Relaxed surfaces of SiSe (Pnma)

Miller indices refer to the conventional cell with roughly a = 10.8 Å, b = 3.6 Å, c = 4.7 Å. A slab's termination, or an adsorbate's site, needn't be the most stable one. Unless it was free, the lattice is the bulk crystal's, which may come from another functional.

A (101) slab (12 Se and 12 Si atoms), relaxed in r2SCAN+D4 with the first 8 atoms held:
24
Lattice="3.5715 0 0 0 11.5122 0 0 0 25.9872" pbc="T T F"
Se 2.679 1.265 11.222
Se 2.679 7.272 11.788
Si 2.679 4.785 12.118
Si 2.679 10.865 12.846
Si 0.893 8.24 13.141
Si 0.893 2.807 13.869
Se 0.893 0.32 14.199
Se 0.893 6.327 14.765
Se 2.679 0.905 6.143
Si 2.679 10.291 7.14
Se 2.679 4.324 7.42
Si 2.679 2.014 8.099
Si 0.893 5.663 8.459
Se 0.893 10.547 8.859
Si 0.893 1.313 9.452
Se 0.893 4.349 10.501
Se 2.679 3.243 15.486
Si 2.679 6.279 16.535
Se 2.679 8.558 17.128
Si 2.679 1.929 17.529
Si 0.893 5.578 17.889
Se 0.893 3.268 18.567
Si 0.893 8.813 18.847
Se 0.893 6.687 19.845

A (100) slab (4 Se and 4 Si atoms), relaxed in r2SCAN+D4 with the first 4 atoms held:
8
Lattice="3.5715 0 0 0 4.6744 0 0 0 22.3477" pbc="T T F"
Si 0.893 1.939 9.803
Se 2.679 0.31 10.137
Se 0.893 2.647 12.21
Si 2.679 4.276 12.545
Se 0.893 4.012 7.053
Si 2.679 3.207 8.376
Si 0.893 0.87 13.972
Se 2.679 1.675 15.294

A (110) slab (16 Se and 16 Si atoms), relaxed in r2SCAN+D4:
32
Lattice="4.6744 0 0 0 11.1101 0 0 0 26.7615" pbc="T T F"
Se 4.521 3.297 6.83
Si 1.445 4.792 7.749
Si 3.925 10.112 7.695
Se 2.161 0.771 7.833
Si 3.011 2.941 8.532
Se 2.754 8.256 8.512
Si 0.593 0.028 9.493
Se 0.211 5.518 9.753
Se 4.447 2.133 10.323
Si 4.247 7.94 10.3
Si 1.89 4.774 11.316
Se 2.077 10.61 11.279
Se 2.604 7.039 12.018
Si 2.753 1.775 12.116
Si 0.458 9.659 12.922
Se 0.27 4.522 13.136
Se 4.404 0.848 13.626
Si 4.217 6.821 13.839
Si 1.921 3.595 14.645
Se 2.07 9.441 14.744
Si 2.784 0.595 15.446
Se 2.597 5.87 15.482
Se 0.228 3.236 16.438
Si 0.427 8.54 16.462
Se 4.463 10.962 17.009
Si 4.082 5.342 17.268
Si 1.663 2.428 18.23
Se 1.92 8.224 18.25
Se 2.513 4.598 18.929
Si 3.229 0.577 19.013
Si 0.75 6.368 19.067
Se 0.153 2.073 19.931
